Relaxed structures: Sb(0001) on ZrC(001) (rock salt structure)

The metal film is strained to fit the substrate, and the learned potential PET-MAD placed it. DFT then relaxed the substrate's upper half and the film's two nearest planes, with the rest of the film rigid.

The substrate's slab alone (48 C and 48 Zr atoms), relaxed in r2SCAN+rVV10:
96
Lattice="3.3255 6.651 0 -16.6276 6.651 0 0 0 30.0325" pbc="T T F"
C -6.651 3.325 5.5
C -3.325 3.324 5.5
C 0 3.325 5.5
C -13.302 6.65 5.5
C -9.976 6.65 5.5
C -6.651 6.65 5.5
C -3.325 6.65 5.5
C 0 6.65 5.5
C 3.326 6.65 5.5
C -13.302 9.976 5.5
C -9.976 9.976 5.5
C -6.651 9.976 5.5
Zr -1.663 1.663 5.564
Zr -11.639 4.988 5.564
Zr -8.314 4.988 5.564
Zr -4.988 4.988 5.564
Zr -1.663 4.988 5.564
Zr 1.663 4.988 5.564
Zr -14.965 8.314 5.564
Zr -11.639 8.314 5.564
Zr -8.314 8.314 5.564
Zr -4.988 8.314 5.564
Zr -1.663 8.314 5.564
Zr -11.639 11.639 5.564
Zr 0 0 7.835
C -1.663 1.663 7.835
Zr -6.651 3.326 7.835
Zr -3.326 3.325 7.835
Zr 0 3.325 7.835
C -11.639 4.988 7.835
C -8.314 4.988 7.835
C -4.988 4.988 7.835
C -1.663 4.988 7.835
C 1.663 4.988 7.835
Zr -13.302 6.651 7.835
Zr -9.977 6.651 7.835
Zr -6.651 6.651 7.835
Zr -3.326 6.651 7.835
Zr 0 6.651 7.835
C -14.965 8.314 7.835
C -11.639 8.314 7.835
C -8.314 8.314 7.835
C -4.988 8.314 7.835
C -1.663 8.314 7.835
Zr -13.302 9.977 7.835
Zr -9.977 9.977 7.835
Zr -6.651 9.977 7.835
C -11.639 11.639 7.835
C 0 0 10.193
Zr -1.663 1.663 10.163
C -6.651 3.326 10.193
C -3.326 3.325 10.193
C 0 3.325 10.193
Zr -11.639 4.988 10.163
Zr -8.314 4.988 10.163
Zr -4.988 4.988 10.163
Zr -1.663 4.988 10.163
Zr 1.663 4.988 10.163
C -13.302 6.651 10.193
C -9.977 6.651 10.193
C -6.651 6.651 10.193
C -3.326 6.651 10.193
C 0 6.651 10.193
Zr -14.965 8.314 10.163
Zr -11.639 8.314 10.163
Zr -8.314 8.314 10.163
Zr -4.988 8.314 10.163
Zr -1.663 8.314 10.163
C -13.302 9.977 10.193
C -9.977 9.977 10.193
C -6.651 9.977 10.193
Zr -11.639 11.639 10.163
Zr 0 0 12.446
Zr -6.651 3.326 12.446
Zr -3.326 3.325 12.446
Zr 0 3.325 12.446
Zr -13.302 6.651 12.446
Zr -9.977 6.651 12.446
Zr -6.651 6.651 12.446
Zr -3.326 6.651 12.446
Zr 0 6.651 12.446
Zr -13.302 9.977 12.446
Zr -9.977 9.977 12.446
Zr -6.651 9.977 12.446
C -1.663 1.663 12.507
C -11.64 4.989 12.507
C -8.314 4.989 12.507
C -4.988 4.989 12.507
C -1.663 4.989 12.507
C 1.663 4.989 12.507
C -14.965 8.314 12.507
C -11.64 8.314 12.507
C -8.314 8.314 12.507
C -4.988 8.314 12.507
C -1.663 8.314 12.507
C -11.64 11.64 12.507

The strained film alone (48 Sb atoms), relaxed in r2SCAN+rVV10:
48
Lattice="3.3255 6.651 0 -16.6276 6.651 0 0 0 30.0325" pbc="T T F"
Sb -2.121 2.644 14.771
Sb -6.278 4.307 14.771
Sb 1.621 5.138 14.771
Sb -10.434 5.97 14.771
Sb -2.536 6.801 14.771
Sb -14.591 7.632 14.771
Sb -6.693 8.464 14.771
Sb -10.85 10.127 14.771
Sb 0.489 2.924 16.263
Sb -3.668 4.587 16.263
Sb -7.825 6.25 16.263
Sb 0.073 7.081 16.263
Sb -11.982 7.913 16.263
Sb -4.083 8.744 16.263
Sb -8.24 10.407 16.263
Sb -12.397 12.069 16.263
Sb -0.854 0.69 18.577
Sb -5.011 2.352 18.577
Sb -9.168 4.015 18.577
Sb -1.269 4.847 18.577
Sb -13.325 5.678 18.577
Sb -5.426 6.509 18.577
Sb -9.583 8.172 18.577
Sb -13.74 9.835 18.577
Sb -2.378 2.63 20.087
Sb -6.535 4.292 20.087
Sb 1.363 5.124 20.087
Sb -10.692 5.955 20.087
Sb -2.794 6.786 20.087
Sb -14.849 7.618 20.087
Sb -6.951 8.449 20.087
Sb -11.108 10.112 20.087
Sb 0.255 2.907 22.359
Sb -3.902 4.57 22.359
Sb -8.059 6.232 22.359
Sb -0.161 7.064 22.359
Sb -12.216 7.895 22.359
Sb -4.318 8.726 22.359
Sb -8.475 10.389 22.359
Sb -12.632 12.052 22.359
Sb -0.854 0.69 23.869
Sb -5.011 2.352 23.869
Sb -9.168 4.015 23.869
Sb -1.269 4.847 23.869
Sb -13.325 5.678 23.869
Sb -5.426 6.509 23.869
Sb -9.583 8.172 23.869
Sb -13.74 9.835 23.869
